Relaxed structures: amorphous Mo72Ti16Ta12

A learned potential made each cell by melting and quenching, and DFT then relaxed it at 0 K.

A cell of the glass, with its volume free (72 Mo, 12 Ta and 16 Ti atoms), relaxed in r2SCAN:
100
Lattice="11.8248 0 0 0 11.8248 0 0 0 11.8248" pbc="T T T"
Mo 4.932 1.845 0.091
Mo 2.08 5.12 0.204
Mo 11.281 3.441 0.443
Mo 8.528 7.293 0.543
Ta 11.376 8.413 0.623
Mo 9.198 10.141 0.784
Ta 2.118 7.661 1.034
Ta 9.786 1.206 1.126
Mo 7.38 0.322 1.312
Ti 8.811 4.226 1.31
Mo 6.315 4.285 1.42
Mo 1.889 10.256 1.389
Ta 5.008 11.269 1.404
Mo 0.553 1.018 1.466
Mo 11.612 5.746 1.563
Mo 3.87 3.729 1.683
Ta 4.577 6.697 1.659
Mo 6.647 9.057 1.944
Mo 2.969 1.108 2.042
Ti 1.274 3.334 2.497
Mo 11.326 10.577 2.542
Mo 7.17 6.438 2.724
Mo 9.718 8.365 2.764
Mo 5.655 1.963 2.912
Mo 3.893 9.576 2.895
Mo 2.334 5.476 3.111
Mo 10.46 3.325 3.331
Ti 0.451 7.96 3.411
Mo 8.851 10.871 3.396
Mo 9.626 5.937 3.458
Mo 8.252 1.491 3.596
Mo 10.965 0.839 4.08
Ti 5.081 5.265 4.132
Mo 3.164 7.558 4.105
Mo 5.683 8.089 4.224
Mo 3.671 3.047 4.301
Ta 7.653 3.979 4.274
Mo 6.331 11.03 4.316
Mo 1.727 1.191 4.451
Mo 0.311 5.482 4.516
Ti 1.605 10.443 4.46
Mo 4.209 0.243 4.565
Mo 8.132 8.671 4.669
Mo 10.88 9.853 5.443
Ti 0.548 3.06 5.602
Mo 10.471 7.274 5.697
Ta 6.445 1.874 5.836
Mo 9.361 2.172 5.841
Ti 9.997 4.722 5.879
Ta 7.576 6.362 5.997
Mo 1.487 7.825 5.959
Mo 8.541 11.421 6.045
Ti 2.78 5.148 6.087
Ti 3.89 9.671 6.098
Mo 4.641 7.097 6.507
Mo 5.448 4.362 6.57
Mo 6.569 9.025 6.734
Mo 2.553 0.251 6.842
Mo 3.793 2.401 6.796
Mo 11.448 0.654 6.883
Mo 9.111 8.721 7.329
Mo 1.196 10.062 7.35
Mo 0.593 5.429 7.431
Ti 5.46 11.702 7.418
Mo 7.897 4.032 7.507
Mo 10.599 3.189 7.878
Mo 11.621 8.112 8.021
Mo 1.488 2.67 8.183
Mo 2.676 7.544 8.154
Ti 8.388 1.231 8.323
Ti 9.881 5.981 8.417
Mo 5.601 5.932 8.64
Mo 10.651 10.802 8.567
Ti 7.725 10.37 8.755
Ta 5.982 2.79 8.873
Mo 3.522 10.427 8.925
Mo 5.362 8.839 9.023
Mo 2.925 4.729 9.065
Mo 1.357 0.128 9.309
Mo 3.783 1.514 9.288
Mo 7.674 7.451 9.263
Ti 0.179 4.34 9.911
Ta 11.155 1.536 10.019
Ti 9.838 8.804 10.123
Mo 9.289 3.299 10.21
Mo 0.695 6.758 10.247
Ta 1.378 9.255 10.249
Mo 5.833 11.777 10.268
Mo 7.524 5.021 10.468
Mo 3.572 6.992 10.504
Mo 8.893 11.727 10.618
Ti 4.731 4.405 10.987
Mo 10.096 5.941 11.055
Ta 2.048 2.574 11.314
Mo 7.077 9.61 11.27
Mo 2.933 11.683 11.31
Mo 7.3 2.275 11.364
Mo 6.102 7.018 11.414
Mo 11.561 11.062 11.482
Mo 4.248 9.213 11.643

A cell of the glass, with its volume free (72 Mo, 12 Ta and 16 Ti atoms), relaxed in r2SCAN:
100
Lattice="11.8225 0 0 0 11.8225 0 0 0 11.8225" pbc="T T T"
Mo 6.829 11.344 0.219
Ta 1.471 8.391 0.261
Mo 5.815 2.002 0.519
Mo 4.577 9.373 0.637
Ti 10.749 3.979 0.967
Ta 4.503 4.505 0.971
Ti 3.637 7.045 1.069
Mo 2.013 11.183 1.09
Mo 3.26 2.031 1.188
Mo 1.718 5.031 1.296
Ti 9.34 10.858 1.267
Ti 6.59 6.592 1.401
Mo 11.18 6.544 1.527
Mo 7.452 3.671 1.674
Mo 0.859 2.288 1.802
Mo 8.884 7.91 1.808
Mo 11.454 9.143 1.95
Ta 7.421 0.881 2.415
Mo 4.911 11.537 2.393
Mo 9.911 2.146 2.534
Mo 6.955 9.548 2.538
Mo 11.754 11.468 2.744
Mo 2.656 9.54 2.801
Mo 4.912 2.603 3.141
Mo 9.025 5.041 3.135
Ta 1.583 6.869 3.302
Mo 3.992 5.73 3.442
Mo 5.146 8.009 3.386
Mo 2.716 0.617 3.492
Mo 2.391 3.602 3.634
Mo 6.316 4.972 3.57
Mo 11.758 4.556 3.695
Mo 10.59 7.2 3.935
Mo 9.4 9.782 3.978
Mo 7.901 7.031 4.346
Ta 0.355 1.642 4.435
Mo 9.534 0.551 4.472
Ti 7.246 2.46 4.541
Mo 0.542 9.065 4.524
Mo 4.693 10.26 4.713
Mo 7.083 11.477 4.78
Mo 9.812 3.079 5.093
Mo 3.081 8.132 5.377
Ti 4.824 0.896 5.513
Mo 2.19 11.088 5.542
Mo 4.796 3.777 5.632
Mo 2.621 5.186 5.807
Ti 5.4 6.507 5.828
Ta 7.05 8.973 5.754
Mo 11.36 10.888 5.79
Mo 10.088 5.602 5.936
Ti 7.491 4.473 6.14
Ti 2.52 2.031 6.229
Mo 0.569 6.737 6.178
Mo 0.52 3.719 6.251
Ti 10.065 8.391 6.388
Mo 11.069 1.222 6.914
Mo 8.899 10.967 6.855
Mo 8.126 1.682 7.031
Mo 7.867 6.651 7.228
Ti 1.273 9.169 7.232
Mo 3.851 9.916 7.316
Ta 6.249 11.131 7.511
Mo 5.609 2.546 7.594
Mo 10.06 3.687 7.661
Mo 3.086 6.742 7.75
Mo 2.989 3.785 8.242
Mo 5.476 5.138 8.298
Ta 5.619 8.035 8.254
Mo 0.671 5.293 8.375
Mo 0.973 11.532 8.386
Ti 3.783 0.586 8.504
Mo 8.174 8.964 8.58
Mo 10.639 10.022 8.622
Mo 0.767 2.392 8.715
Mo 10.027 6.444 8.897
Mo 7.966 4.026 9.015
Mo 9.679 1.279 9.147
Mo 0.442 8.085 9.257
Ti 6.604 1.314 9.64
Mo 3.082 8.01 9.892
Mo 5.481 10.102 9.911
Mo 7.64 6.706 9.984
Ti 10.496 3.81 10.131
Mo 2.56 10.363 10.125
Mo 4.204 2.804 10.306
Mo 8.679 10.96 10.285
Mo 3.253 5.403 10.37
Ta 1.904 1.027 10.81
Mo 5.267 7.029 10.834
Mo 6.391 4.358 10.885
Ta 0.168 6.025 10.948
Mo 1.332 3.603 10.997
Ta 11.692 10.613 11.088
Ti 10.122 8.334 11.174
Mo 4.369 0.097 11.356
Ti 8.482 2.199 11.586
Mo 7.385 8.816 11.585
Ta 11.045 1.367 11.672
Mo 9.026 5.518 11.727

A cell of the glass, with its volume free (72 Mo, 12 Ta and 16 Ti atoms), relaxed in r2SCAN:
100
Lattice="11.8243 0 0 0 11.8243 0 0 0 11.8243" pbc="T T T"
Mo 0.691 7.846 0.101
Mo 10.63 10.289 0.111
Ta 7.696 8.983 0.194
Mo 1.158 0.501 0.377
Ta 5.577 7.006 0.433
Mo 2.499 5.734 0.459
Ti 0.439 3.511 0.623
Mo 6.497 11.527 0.559
Mo 2.903 2.464 0.777
Mo 8.414 6.157 0.911
Ti 5.914 2.197 1.024
Mo 4.547 4.394 1.046
Mo 3.169 8.518 1.065
Mo 8.857 3.616 1.175
Mo 11.238 5.662 1.323
Mo 8.683 1.082 1.461
Ti 3.618 11.572 1.749
Ta 0.725 9.865 1.989
Mo 10.278 7.936 2.092
Mo 11.289 0.547 2.257
Mo 8.842 10.261 2.259
Ti 5.606 9.563 2.379
Mo 6.523 4.908 2.643
Mo 1.523 7.16 2.608
Ta 7.452 7.724 2.813
Mo 4.391 6.687 2.928
Mo 6.495 0.292 3.029
Mo 10.653 3.07 2.99
Mo 1.953 4.525 2.954
Mo 1.748 1.997 3.111
Ta 4.472 2.632 3.377
Mo 7.651 2.684 3.465
Ti 8.982 5.176 3.57
Ti 3.098 9.212 3.589
Mo 9.233 0.648 3.968
Mo 1.697 11.347 3.96
Ta 11.485 6.125 4.12
Mo 10.734 10.36 4.318
Mo 4.701 11.257 4.644
Mo 9.575 8.021 4.699
Mo 5.185 8.33 4.824
Mo 0.681 8.669 4.849
Ta 7.703 10 4.857
Mo 11.715 1.215 4.982
Mo 11.788 3.835 5.247
Ta 4.656 5.217 5.235
Mo 7.026 6.741 5.189
Ti 2.448 6.781 5.247
Mo 2.655 3.445 5.548
Mo 7.023 0.784 5.623
Ti 6.973 3.882 5.639
Mo 4.875 2.186 5.876
Mo 2.547 0.766 5.981
Mo 9.385 2.787 5.974
Ti 9.263 5.635 6.233
Mo 3.175 9.886 6.22
Mo 9.778 0.166 6.519
Ti 0.501 10.717 6.649
Ta 0.021 6.639 6.965
Mo 10.234 9.224 7.043
Mo 5.863 10.033 6.968
Mo 4.594 7.537 7.309
Mo 7.848 8.231 7.318
Mo 0.234 1.671 7.416
Mo 6.613 5.965 7.625
Mo 1.231 4.16 7.699
Mo 4.694 0.323 7.77
Mo 1.823 8.375 7.772
Mo 4.994 3.938 7.922
Mo 2.941 5.795 7.895
Ta 7.101 1.84 8.037
Mo 8.044 11.123 8.007
Mo 10.659 4.135 8.103
Ti 3.016 2.269 8.296
Mo 8.134 4.191 8.548
Mo 9.762 6.655 8.612
Mo 1.905 11.535 8.667
Mo 9.785 1.828 8.909
Mo 3.914 9.872 8.927
Ti 10.999 11.286 9.229
Mo 11.778 8.595 9.442
Mo 5.965 8.369 9.525
Ti 8.977 9.186 9.583
Ti 6.236 11.269 9.808
Ti 0.689 2.308 9.958
Mo 5.009 5.578 9.983
Ta 0.539 5.714 10.017
Mo 7.711 6.659 10.143
Mo 5.186 2.676 10.281
Mo 2.827 4.087 10.284
Ti 3.102 7.561 10.255
Ta 3.528 0.562 10.652
Mo 7.781 2.058 10.759
Mo 9.965 4.31 10.768
Mo 8.759 11.495 10.793
Mo 1.892 10.094 10.978
Mo 10.126 7.362 11.161
Mo 6.906 4.477 11.404
Mo 4.736 9.793 11.505
Mo 10.561 1.601 11.576

A cell of the glass, with its volume free (72 Mo, 12 Ta and 16 Ti atoms), relaxed in r2SCAN:
100
Lattice="11.8221 0 0 0 11.8221 0 0 0 11.8221" pbc="T T T"
Ti 0 3.551 0.291
Mo 10.249 5.745 0.364
Ta 9.098 10.535 0.389
Mo 4.646 1.436 0.499
Mo 7.178 5.048 0.567
Mo 8.335 7.786 0.575
Mo 2.525 2.695 0.741
Mo 6.755 11.821 0.653
Mo 4.397 9.9 0.903
Ti 2.45 11.777 1.169
Ta 9.061 3.592 1.541
Mo 10.802 8.356 1.501
Mo 3.341 6.988 1.749
Ta 4.721 4.457 1.766
Mo 1.853 9.063 1.856
Mo 6.224 7.111 1.961
Mo 0.537 6.356 2.122
Mo 6.967 9.712 2.196
Mo 10.457 1.436 2.251
Ti 6.559 2.393 2.347
Mo 11.579 10.906 2.277
Mo 2.245 4.285 2.628
Mo 0.978 1.596 2.928
Mo 5.252 11.605 2.933
Mo 11.437 4.133 3.044
Ta 9.27 6.264 3.007
Mo 8.325 0.367 3.084
Mo 9.309 9.384 3.216
Ta 3.555 1.715 3.461
Mo 4.722 9.034 3.461
Mo 6.92 4.803 3.697
Mo 2.035 10.879 3.773
Mo 4.535 6.506 4.025
Mo 0.111 8.512 3.968
Ta 8.995 3.323 4.345
Mo 7.227 7.675 4.318
Ti 1.745 6.061 4.462
Mo 6.238 1.446 4.699
Ti 4.563 4.016 4.743
Mo 2.656 8.488 4.948
Ti 10.746 11.231 4.874
Ti 7.266 10.422 5.023
Mo 11.066 5.569 5.155
Ti 11.422 2.457 5.279
Mo 2.005 3.432 5.265
Ta 4.185 10.981 5.479
Mo 9.922 8.435 5.561
Mo 1.642 0.655 5.693
Mo 8.607 5.77 5.679
Mo 8.742 1.187 5.877
Mo 5.21 8.351 6.067
Mo 6.008 5.833 6.335
Mo 4.123 1.901 6.384
Mo 1.054 10.066 6.428
Ta 6.841 3.279 6.599
Mo 3.363 6.277 6.619
Mo 0.834 7.369 6.734
Mo 7.778 8.073 7.028
Mo 6.246 0.426 7.179
Mo 10.109 3.702 7.207
Mo 10.928 0.713 7.279
Mo 0.894 4.731 7.255
Mo 8.46 10.975 7.407
Mo 1.78 2.209 7.733
Mo 4.014 4.184 7.831
Ti 10.28 6.878 7.8
Mo 10.573 9.634 7.78
Mo 3.146 8.981 7.896
Ti 3.319 11.655 8.009
Mo 5.744 9.828 8.129
Mo 8.308 5.124 8.151
Ti 8.455 2.008 8.683
Ti 5.531 7.132 8.725
Mo 0.819 11.501 8.854
Ta 5.173 1.99 9.004
Mo 0.829 8.484 9.104
Mo 2.642 6.381 9.158
Mo 11.277 2.427 9.358
Mo 6.366 4.53 9.424
Mo 8.361 9.039 9.382
Ti 11.654 5.479 9.699
Mo 10.127 11.442 9.711
Mo 1.819 3.754 9.826
Ta 7.307 11.664 9.932
Mo 8.203 6.594 10.204
Ti 2.589 1.344 10.319
Mo 9.277 3.953 10.434
Mo 4.722 11.272 10.376
Mo 10.459 8.181 10.493
Mo 2.336 10.386 10.591
Ti 4.409 3.994 10.795
Mo 3.688 8.284 10.788
Ti 6.407 9.131 11.178
Ta 6.923 2.556 11.258
Mo 5.329 6.501 11.432
Mo 9.403 1.443 11.516
Ta 1.004 7.468 11.567
Mo 0.056 10.205 11.558
Mo 0.147 0.898 11.73
Mo 2.453 5.393 11.745

A cell of the glass, with its volume free (72 Mo, 12 Ta and 16 Ti atoms), relaxed in r2SCAN:
100
Lattice="11.8085 0 0 0 11.8085 0 0 0 11.8085" pbc="T T T"
Mo 6.422 3.925 0.246
Mo 4.466 6.42 0.214
Mo 5.441 11.721 0.38
Mo 7.905 1.643 0.482
Mo 0.076 9.239 0.518
Mo 1.827 6.433 0.7
Mo 8.698 8.617 0.7
Ti 9.945 11.487 0.736
Mo 9.312 4.342 0.876
Ta 1.701 1.933 1.127
Mo 0.391 4.179 1.284
Mo 2.947 11.326 1.265
Mo 4.762 2.253 1.4
Ta 10.962 6.826 1.478
Mo 4.336 9.338 1.855
Mo 6.412 7.627 1.996
Ta 7.236 10.41 1.998
Ti 10.563 2.013 2.162
Mo 3.159 4.28 2.328
Mo 5.759 4.988 2.447
Mo 1.446 8.572 2.529
Mo 8.396 6.01 2.576
Ti 0.724 11.499 2.646
Ti 7.722 2.832 2.703
Mo 10.384 9.564 2.716
Mo 5.415 0.214 3.033
Mo 3.821 7.177 3.222
Mo 1.247 5.773 3.258
Mo 3.115 1.374 3.439
Mo 8.875 0.034 3.49
Mo 10.347 4.664 3.476
Ta 8.239 8.444 3.833
Ta 0.82 2.783 3.928
Mo 3.122 10.182 4.051
Mo 5.099 2.995 4.237
Mo 11.06 7.253 4.239
Mo 5.584 9.325 4.299
Mo 6.247 6.544 4.52
Mo 11.093 0.208 4.729
Ti 9.789 2.423 4.702
Mo 3.634 5.058 4.844
Ti 0.498 9.684 4.83
Mo 7.51 4.233 4.908
Mo 7.154 1.726 5.173
Mo 2.028 7.513 5.185
Mo 7.262 10.963 5.343
Mo 1.71 0.317 5.536
Ti 4.582 0.349 5.52
Mo 0.923 5 5.671
Ta 9.658 9.581 5.759
Ta 8.884 6.504 6.008
Mo 4.363 7.828 6.121
Mo 2.69 2.78 6.307
Mo 10.346 4.225 6.311
Mo 7.126 8.298 6.709
Ti 9.349 0.833 6.819
Mo 0.146 2.114 6.862
Mo 5.956 5.672 6.889
Ti 0.067 7.664 6.942
Ta 2.546 9.943 6.896
Mo 5.175 3.125 6.979
Mo 3.377 5.475 7.417
Ti 5.464 10.061 7.359
Ti 11.509 10.732 7.351
Mo 6.665 0.863 7.552
Ta 7.863 3.649 7.667
Mo 4.161 0.648 8.046
Mo 8.461 10.64 8.117
Mo 0.962 4.778 8.214
Mo 9.74 8.22 8.262
Mo 2.396 7.719 8.397
Ta 1.643 0.635 8.507
Ti 10.248 5.601 8.451
Mo 7.677 6.314 8.749
Mo 10.441 2.972 8.777
Mo 3.215 3.102 8.936
Ta 4.963 7.643 9.154
Mo 10.85 0.466 9.453
Ti 5.437 4.819 9.488
Mo 0.979 9.713 9.453
Mo 8.416 1.316 9.662
Mo 7.626 8.706 9.673
Ti 6.014 11.258 9.715
Mo 3.488 10.427 9.784
Mo 5.93 2.28 9.965
Mo 2.667 5.763 10.058
Mo 0.233 7.274 10.079
Mo 1.07 2.778 10.266
Mo 8.449 4.07 10.296
Ti 10.272 9.753 10.32
Mo 3.528 1.114 10.761
Mo 11.403 4.909 10.8
Mo 9.528 6.839 10.852
Mo 7.973 10.931 11.072
Mo 0.918 11.628 11.283
Mo 10.57 2.282 11.417
Mo 7.005 6.446 11.418
Ti 2.677 8.6 11.376
Ta 5.698 9.043 11.529
Mo 3.508 3.785 11.589
